Relaxed structures: amorphous Si53Mg47 oxynitride with 38% N

A learned potential made each cell by melting and quenching, and DFT then relaxed it at 0 K.

A cell of the glass, with its volume free (Mg21N22O36Si24), relaxed in r2SCAN+rVV10:
103
Lattice="10.5653 0 0 0 10.5653 0 0 0 10.5653" pbc="T T T"
O 1.383 0.402 0.024
Mg 7.337 0.398 0.085
O 4.391 4.412 0.395
Mg 6.462 8.114 0.495
O 8.397 8.34 0.527
O 6.237 2.053 0.722
O 9.246 0.127 1.055
Si 7.158 3.361 1.087
O 5.061 6.868 1.077
Si 1.376 8.198 1.101
O 3.566 1.3 1.217
O 5.897 9.832 1.17
Si 2.326 0.245 1.375
N 9.761 5.226 1.433
O 1.73 6.665 1.518
N 1.651 3.898 1.567
Si 5.023 5.309 1.587
N 2.649 9.19 1.634
Si 9.138 9.168 1.692
O 6.512 4.638 1.924
Si 0.834 5.342 1.926
O 0.088 8.687 2.007
Mg 5.267 0.952 2.148
Mg 10.012 1.574 2.19
O 8.262 2.786 2.203
Mg 4.492 8.53 2.21
O 1.357 0.971 2.513
Mg 2.764 2.576 2.606
O 4.261 5.33 3.04
Mg 9.019 4.43 3.17
N 8.397 9.253 3.162
O 4.8 2.785 3.25
O 0.818 5.622 3.588
O 3.49 0.171 3.903
N 6.16 0.431 3.946
N 5.748 8.209 3.86
Si 6.919 9.445 3.974
Mg 1.621 10.203 4.031
Mg 7.49 1.955 4.055
Si 4.409 4.1 4.117
N 9.467 1.01 4.244
O 0.13 3.285 4.199
Si 9.325 9.858 4.538
N 2.757 3.611 4.609
Si 1.228 4.46 4.657
O 8.029 3.884 4.846
Si 4.736 0.339 4.894
N 0.198 9.162 5.044
Si 10.45 1.966 5.232
O 5.282 4.547 5.411
Si 5.167 8.041 5.415
O 1.469 1.393 5.46
O 8.723 6.735 5.506
Mg 0.186 7.067 5.485
N 7.853 9.516 5.504
O 3.748 7.258 5.588
Mg 7.044 5.552 5.674
Si 2.816 2.324 5.875
N 4.397 1.605 6.046
O 0.763 5.175 6.002
O 4.753 9.591 5.956
O 7.098 2.012 6.328
Si 8.252 3.217 6.349
Si 8.138 8.024 6.351
N 6.394 7.419 6.54
N 9.752 2.558 6.652
O 1.539 7.711 7.049
Si 3.052 7.154 7.101
Mg 0.416 9.317 7.101
O 2.566 3.073 7.246
Mg 4.412 4.31 7.223
Si 5.707 1.742 7.27
O 7.698 4.349 7.394
O 3.055 5.59 7.47
Mg 7.887 10.342 7.534
N 9.083 8.62 7.627
Mg 1.391 4.566 7.721
O 6.056 0.31 7.937
Mg 4.48 9.776 8.039
Si 5.727 7.182 8.163
O 0.782 0.574 8.259
N 4.125 7.813 8.264
N 5.542 2.964 8.413
Mg 9.829 1.999 8.589
N 5.653 5.564 8.594
Si 6.67 4.238 8.764
O 3.493 0.568 8.89
O 8.622 0.594 9.133
Si 2.034 1.066 9.208
O 6.661 8.051 9.158
N 9.639 5.948 9.263
Mg 8.593 7.628 9.268
Mg 3.774 5.891 9.64
Si 0.58 6.566 9.615
O 2.359 2.624 9.74
N 1.732 5.331 9.687
Mg 10.22 10.104 9.844
N 10.388 3.313 9.978
N 0.776 8.175 10.041
Mg 4.406 2.468 10.205
N 7.711 4.042 10.166
Si 9.372 4.659 10.37
Si 1.384 3.775 10.464

A cell of the glass, with its volume free (Mg21N22O36Si24), relaxed in r2SCAN+rVV10:
103
Lattice="10.6025 0 0 0 10.6025 0 0 0 10.6025" pbc="T T T"
O 7.231 6.749 0.145
Mg 5.519 0.594 0.245
Si 1.158 1.178 0.26
O 1.539 6.82 0.383
Si 8.067 9.763 0.439
N 1.769 10.179 0.422
N 7.631 0.827 0.508
Si 5.931 7.696 0.492
Mg 0.403 8.607 0.509
O 10.281 1.575 0.607
O 10.068 5.461 0.849
O 5.988 4.463 1.051
O 2.061 2.097 1.272
Mg 8.14 5.261 1.282
Mg 3.351 6.925 1.266
O 8.569 3.296 1.441
O 3.328 4.809 1.362
Si 7.88 1.884 1.833
Si 2.504 3.459 2.006
O 8.198 9.177 2.013
N 4.715 0.238 2.092
N 5.285 7.873 2.066
Si 4.797 4.35 2.163
Mg 0.728 6.11 2.309
O 10.527 7.91 2.301
Mg 2.568 0.1 2.354
O 6.441 2.235 2.537
Mg 10.398 2.229 2.555
N 3.973 2.935 2.641
O 8.176 6.628 2.828
Si 9.013 8.02 2.835
O 1.165 3.936 2.858
Si 4.926 9.316 2.915
O 8.735 1.311 3.097
Si 4.973 1.633 3.059
N 2.437 6.571 3.322
O 1.221 1.042 3.537
N 5.137 5.201 3.538
N 3.336 9.34 3.649
Mg 6.333 6.871 3.66
Mg 7.163 0.925 4.231
O 6.021 9.478 4.183
Si 3.669 5.727 4.273
Si 2.71 7.95 4.329
O 9.238 8.445 4.451
N 5.207 1.594 4.717
Mg 1.22 3.958 4.944
Si 0.962 0.934 5.133
N 4.082 7.149 5.111
Mg 5.051 3.591 5.163
N 3.17 4.501 5.339
Mg 4.406 10.462 5.283
O 7.064 7.072 5.479
N 1.519 8.329 5.611
Si 10.409 8.778 5.559
O 10.499 10.382 5.556
Mg 7.367 8.976 5.709
O 7.819 0.282 5.814
N 0.347 2.334 5.77
O 2.36 0.387 5.927
O 6.15 4.699 6.414
O 8.78 3.568 6.633
O 1.001 5.3 6.599
Si 4.208 7.473 6.728
Si 2.323 9.53 6.734
Si 6.783 6.169 6.778
Si 2.628 4.87 6.924
N 3.969 9.144 6.878
Si 9.819 2.384 7.038
O 9.879 8.291 7.01
Si 7.464 0.606 7.358
Mg 9.781 5.057 7.491
O 6.244 1.704 7.627
Mg 7.12 3.5 7.579
Mg 1.079 7.232 7.612
N 3.184 6.357 7.735
N 5.602 7.075 7.674
N 2.853 3.467 7.837
O 8.07 6.018 7.765
O 6.991 9.7 7.789
N 9.003 1.171 7.996
O 10.583 3.255 8.315
N 1.564 9.456 8.253
Mg 9.966 9.886 8.337
Mg 4.307 1.988 8.423
Mg 5.324 9.131 8.62
Si 1.568 3.116 8.828
Si 4.578 6.29 8.868
O 10.511 6.27 8.962
O 5.112 4.788 9.163
O 4.065 0.019 9.296
N 1.756 1.483 9.305
Mg 8.566 7.252 9.286
Si 2.418 10.42 9.406
O 7.418 3.613 9.535
Mg 8.813 2.17 9.957
Si 5.934 3.777 10.145
O 1.415 4.251 10.06
N 9.267 9.062 10.075
O 5.073 2.424 10.194
N 4.524 7.342 10.164
Si 0.588 5.652 10.316
O 6.455 9.221 10.539

A cell of the glass, with its volume free (Mg21N22O36Si24), relaxed in r2SCAN+rVV10:
103
Lattice="10.5986 0 0 0 10.5986 0 0 0 10.5986" pbc="T T T"
O 5.764 5.328 0.039
N 2.928 0.783 0.175
Si 4.361 4.734 0.573
Si 1.282 0.401 0.655
O 0.775 3.948 0.715
Si 9.219 7.185 0.692
O 0.796 9.494 0.688
O 8.233 5.883 0.756
Mg 4.563 9.256 0.932
Si 7.344 0.39 1.145
Mg 6.461 6.727 1.327
O 8.167 1.819 1.403
O 5.721 0.315 1.457
Mg 4.283 1.666 1.509
O 2.713 8.206 1.531
O 3.661 5.832 1.58
O 4.851 3.567 1.673
O 1.102 1.245 2.072
Si 0.362 4.278 2.228
Mg 0.716 8.187 2.231
N 9.102 7.73 2.28
O 7.928 10.032 2.319
Si 3.684 7.279 2.428
N 5.222 7.993 2.467
O 0.487 5.811 2.796
Si 8.289 2.512 2.943
N 9.497 3.711 2.955
Si 5.617 4.171 3.049
O 6.494 5.557 3.016
O 6.743 3.022 3.118
O 1.63 3.633 3.198
Mg 8.884 5.841 3.192
O 3.348 1.569 3.288
Si 1.736 1.993 3.344
Si 8.933 9.063 3.335
Mg 6.183 9.594 3.318
N 10.537 9.477 3.733
N 3.086 7.105 4.028
O 4.429 4.342 4.103
Mg 1.948 5.475 4.163
Mg 5.431 6.801 4.315
N 8.395 1.569 4.387
N 5.553 0.513 4.529
O 7.751 8.894 4.498
Si 3.894 0.747 4.704
N 2.729 9.994 4.726
N 0.941 1.551 4.751
Si 0.92 10.375 4.773
Mg 9.935 2.871 4.898
Si 3.287 8.401 5.113
Si 6.849 1.46 5.188
O 8.887 5.958 5.162
O 4.863 8.445 5.478
O 6.438 2.927 5.797
Mg 4.566 3.449 5.78
O 3.547 1.803 5.891
O 5.897 5.915 5.906
Mg 7.429 4.692 5.986
O 0.963 5.743 5.952
Mg 6.538 9.266 6.097
Mg 9.221 0.462 6.339
Si 9.889 5.543 6.369
N 0.438 10.217 6.41
O 7.286 0.493 6.486
O 2.291 8.093 6.523
N 9.316 3.923 6.611
Mg 1.815 1.679 6.832
Si 1.313 6.757 7.438
Si 1.498 9.459 7.407
N 4.371 4.41 7.512
Si 5.509 5.693 7.464
N 10.129 6.511 7.744
O 9.369 1.585 7.95
O 2.482 0.074 7.997
Si 8.785 3.1 8.017
O 6.986 5.298 8.022
O 1.928 3.141 8.158
N 6.528 9.145 8.151
O 4.852 6.95 8.254
Mg 6.717 0.745 8.353
Si 2.961 4.423 8.477
N 0.986 8.353 8.518
O 7.208 2.737 8.62
N 2.088 5.84 8.6
O 4.821 1.122 8.84
Mg 5.228 3.054 8.81
Si 5.248 8.334 8.942
Si 10.179 7.582 9.096
Si 3.58 0.16 9.3
O 9.306 3.842 9.394
N 3.898 9.11 9.568
Si 7.445 9.086 9.595
Mg 0.33 5.024 9.721
Mg 7.558 4.867 9.828
N 8.766 8.119 9.822
Mg 9.203 1.583 10.03
N 3.548 3.856 10.025
N 7.7 0.078 10.141
O 0.442 1.295 10.206
Mg 1.858 2.659 10.16
Mg 1.996 8.023 10.288
O 6.203 8.223 10.425
N 0.143 6.848 10.58

A cell of the glass, with its volume free (Mg21N22O36Si24), relaxed in r2SCAN+rVV10:
103
Lattice="10.6576 0 0 0 10.6576 0 0 0 10.6576" pbc="T T T"
Mg 8.337 4.01 0.086
O 1.989 7.51 0.273
O 6.898 5.287 0.46
Mg 3.792 6.836 0.538
O 1.093 3.73 0.615
O 5.805 8.54 0.633
N 6.009 0.391 0.708
O 5.655 3.037 0.685
O 1.389 0.239 0.798
Mg 3.193 3.295 0.792
O 4.128 4.995 0.862
Si 4.818 9.913 0.856
Mg 7.176 7.088 1.092
Si 5.661 4.568 1.203
N 9.522 0.805 1.454
Si 0.925 7.42 1.501
N 10.276 8.683 1.539
Mg 7.586 0.091 1.752
O 0.331 5.87 1.754
Si 0.183 10.428 1.801
Si 0.216 4.197 1.945
N 9.257 3.675 2.001
Mg 2.655 0.558 2.357
N 4.008 9.653 2.375
O 7.346 1.899 2.533
N 3.678 2.319 2.504
O 8.357 6.88 2.523
Si 8.956 2.052 2.567
O 4.383 6.966 2.649
N 5.931 4.695 2.893
N 1.804 7.607 2.924
Si 9.122 8.248 2.939
O 7.954 9.399 3
Si 3.348 8.24 3.1
N 1.096 3.575 3.223
O 0.977 10.543 3.25
Mg 5.69 2.574 3.285
Mg 8.303 5.101 3.336
Si 2.693 3.162 3.535
Si 4.679 5.58 3.558
Mg 1.364 5.736 3.757
O 3.255 4.76 3.852
O 9.327 1.506 4.085
O 10.247 5.485 4.344
N 9.917 8.275 4.386
Mg 1.132 8.99 4.512
Mg 8.149 10.489 4.648
O 6.241 0.56 4.739
Mg 4.665 10.065 4.734
O 2.431 2.09 4.788
Mg 0.271 2.326 4.764
N 3.26 8.524 4.798
O 4.937 6.201 5.049
O 8.068 4.755 5.241
O 5.609 3.034 5.383
Si 9.609 4.988 5.731
Si 4.254 7.557 5.743
O 5.523 8.627 5.846
Si 5.731 1.539 5.953
Si 9.582 8.09 6.006
Mg 6.463 4.737 6.259
Si 2.711 1.635 6.352
N 10.389 3.636 6.379
N 8.142 8.915 6.408
N 4.223 0.807 6.49
O 9.569 6.493 6.638
O 0.274 8.995 6.551
N 1.02 1.027 6.696
Si 6.679 8.242 6.99
O 7.045 1.384 7.064
N 2.414 3.08 7.178
O 3.662 7.065 7.18
N 6.379 6.605 7.343
Si 0.664 2.682 7.391
Si 0.481 10.264 7.663
O 7.154 3.956 7.897
Mg 8.004 10.373 7.88
Si 4.884 6.294 8.131
O 4.386 4.718 8.204
Si 7.012 2.483 8.374
N 6.282 9.294 8.372
Mg 4.721 10.643 8.44
Si 3.064 3.797 8.542
O 1.86 9.881 8.483
Mg 9.156 6.356 8.659
N 9.803 10.443 8.707
O 5.566 1.802 8.993
N 0.362 2.534 9.045
Mg 1.747 7.937 9.018
O 1.871 4.855 9.085
O 10.57 7.533 9.074
N 4.877 7.089 9.573
Si 6.184 8.158 9.639
O 3.189 2.608 9.672
Si 0.557 4.061 9.728
Mg 2.23 0.72 9.803
O 9.805 4.863 9.779
N 7.814 2.16 9.87
Mg 9.705 1.324 10.018
O 7.793 7.715 9.958
Mg 9.593 8.806 10.008
O 3.853 10.191 10.216
Si 6.248 1.767 10.541

A cell of the glass, with its volume free (Mg22N22O35Si23), relaxed in r2SCAN+rVV10:
102
Lattice="10.4715 0 0 0 10.4715 0 0 0 10.4715" pbc="T T T"
Mg 2.861 8.628 0.008
N 1.76 4.919 0.126
O 0.991 8.228 0.165
Si 8.812 6 0.34
O 7.232 5.879 0.51
N 6.608 0.603 0.571
Mg 10.218 3.348 0.648
Si 3.232 5.529 0.649
Si 5.799 9.567 0.716
O 4.103 10.082 0.668
O 8.536 2.335 0.781
Mg 6.234 4.18 0.786
Mg 2.731 3.079 1.03
Mg 5.575 6.946 1.062
O 3.347 7.097 1.068
Mg 1.037 6.547 1.196
O 9.401 9.279 1.353
Mg 8.619 0.561 1.605
O 9.623 6.079 1.739
O 4.963 2.96 1.819
N 6.056 8.701 2.115
O 3.273 4.756 2.184
Mg 3.021 10.31 2.373
N 2.361 1.785 2.471
Mg 6.061 1.468 2.709
O 0.243 3.464 2.655
O 5.746 5.361 2.691
Si 4.641 4.175 2.894
O 10.162 0.987 3.098
O 1.134 6.823 3.129
Mg 9.951 8.496 3.064
O 7.2 2.987 3.229
Si 0.913 2.115 3.285
O 1.401 9.296 3.252
N 7.685 0.189 3.395
Si 6.966 9.104 3.445
Mg 10.416 5.151 3.58
Mg 7.318 6.096 3.675
O 8.109 7.927 3.68
N 4.33 0.62 3.809
Si 2.1 7.951 3.833
O 3.669 8.406 3.757
Si 3.234 1.917 4.017
Si 9.041 0.601 4.261
N 4.212 3.422 4.394
Si 7.864 3.25 4.633
Si 4.331 9.649 4.724
N 8.574 4.79 4.768
N 1.655 2.048 4.903
N 5.979 9.219 4.922
O 9.704 9.749 5.016
O 8.976 2.038 5.101
O 1.111 4.883 5.306
O 6.48 6.647 5.378
O 1.959 7.424 5.39
O 6.744 3.017 5.832
Si 5.136 3.279 5.944
N 9.782 6.884 6.009
Mg 2.694 3.854 6.052
Si 0.944 6.299 6.095
Si 6.593 8.205 6.086
N 3.347 9.845 6.099
Mg 1.343 0.224 6.241
Mg 0.157 2.899 6.307
Si 9.585 8.609 6.342
Si 8.777 5.462 6.371
N 4.241 2.151 6.735
N 4.789 4.745 6.817
Si 5.93 5.976 6.844
N 7.983 8.811 6.949
O 0.517 9.013 7.023
Si 3.945 0.57 7.189
O 10.453 1.191 7.243
O 9.669 4.349 7.236
Mg 2.326 8.219 7.219
N 5.564 7.623 7.356
N 7.479 5.639 7.524
Mg 7.213 0.244 7.64
O 1.533 6.298 7.585
O 1.755 3.377 7.729
O 2.494 0.744 8.069
N 5.223 10.413 8.161
Mg 8.045 3.833 8.488
Si 4.995 8.729 8.562
N 8.322 1.568 8.696
Mg 7.446 7.479 8.716
O 3.426 8.393 8.735
Si 9.952 1.073 8.786
Si 1.994 2.148 8.808
Mg 4.653 3.879 8.785
Mg 0.776 4.888 8.753
O 9.832 9.96 9.321
N 6.314 3.025 9.602
O 3.35 2.524 9.704
N 0.602 1.968 9.76
Mg 4.868 1.265 9.943
O 9.395 4.773 9.903
O 9.077 7.435 9.925
N 5.953 8.4 9.927
Si 7.416 1.866 10.128
O 4.635 5.194 10.365
Si 9.976 8.794 10.408

A cell of the glass, with its volume free (Mg21N22O36Si24), relaxed in r2SCAN+rVV10:
103
Lattice="10.5621 0 0 0 10.5621 0 0 0 10.5621" pbc="T T T"
Mg 7.997 9.362 0.131
N 5.321 5.969 0.192
N 0.503 1.563 0.286
O 8.705 7.401 0.434
O 3.888 8.308 0.419
Mg 9.014 1.879 0.488
Si 1.13 5.805 0.547
Mg 2.727 3.113 0.611
Si 0.528 0.004 0.93
O 3.302 1.19 0.889
Si 5.268 4.467 0.967
Mg 6.69 7.245 0.958
N 1.054 4.274 1.215
N 9.358 10.371 1.302
O 6.382 9.134 1.489
O 6.771 4.322 1.63
O 0.937 7.022 1.61
Mg 2.4 8.349 1.743
O 3.97 4.253 1.887
O 9.3 2.753 2.22
Mg 9.595 7.254 2.219
Si 10.393 3.953 2.342
O 9.291 5.25 2.284
Si 3.113 0.795 2.438
N 1.596 10.316 2.408
Si 7.691 5.142 2.702
N 7.396 6.808 2.821
Si 5.979 9.857 2.861
Si 8.988 10.345 2.94
N 4.536 0.125 3.121
O 7.427 0.089 3.405
O 3.432 7.861 3.432
O 2.823 2.036 3.454
Mg 3.225 3.959 3.597
N 9.809 8.895 3.591
Si 0.666 10.053 3.844
O 10.051 0.73 3.852
O 0.287 3.963 3.921
O 7.43 4.416 4.14
O 5.957 8.787 4.143
Si 6.718 7.309 4.291
Mg 9.461 2.58 4.63
O 2.738 5.549 4.566
Si 3.749 6.796 4.625
O 4.934 3.546 4.711
N 5.398 6.254 4.709
Mg 3.924 9.408 4.67
Mg 4.353 1.717 4.758
Si 6.026 4.665 5.068
Mg 0.915 5.332 5.206
Si 9.446 8.284 5.234
N 1.641 9.782 5.172
N 7.928 7.499 5.5
N 0.246 7.29 5.629
Mg 7.193 0.173 5.651
O 5.189 0.203 5.863
O 8.089 1.87 5.947
N 3.307 7.843 6.03
Si 1.556 8.289 6.081
O 0.174 2.109 6.209
O 9.227 9.622 6.155
Mg 1.536 0.761 6.458
O 9.55 4.345 6.501
O 6.748 4.778 6.503
Mg 8.419 5.837 6.506
N 3.297 1.728 6.652
N 1.713 4.237 6.998
Si 0.211 3.491 7.093
Mg 9.32 0.803 7.165
Si 4.558 0.751 7.304
Mg 7.73 3.255 7.366
Si 2.928 3.122 7.563
Si 3.488 8.401 7.748
Mg 7.918 8.503 7.722
O 7.35 10.346 7.659
N 1.715 8.472 7.812
N 4.132 4.12 8.101
Mg 2.818 5.654 8.095
N 5.667 1.786 8.182
N 0.527 0.385 8.254
N 4.093 9.968 8.301
O 8.418 6.51 8.353
N 4.208 7.114 8.549
O 10.464 3.08 8.641
Si 7.003 0.9 8.799
Mg 6.306 6.146 8.824
O 8.349 1.796 8.935
Si 5.387 3.369 8.894
O 6.79 4.166 8.927
O 9.735 8.582 8.942
Si 0.69 9.355 8.89
O 2.331 2.311 9.056
Si 0.709 1.795 9.238
O 6.785 8.158 9.46
Si 9.382 7.034 9.559
Mg 2.862 0.262 9.817
O 0.1 6.091 9.812
Mg 5.361 9.355 10.031
O 6.715 0.258 10.229
Si 3.999 6.869 10.224
O 2.581 5.966 10.279
N 1.321 9.469 10.45
O 4.974 3.206 10.49
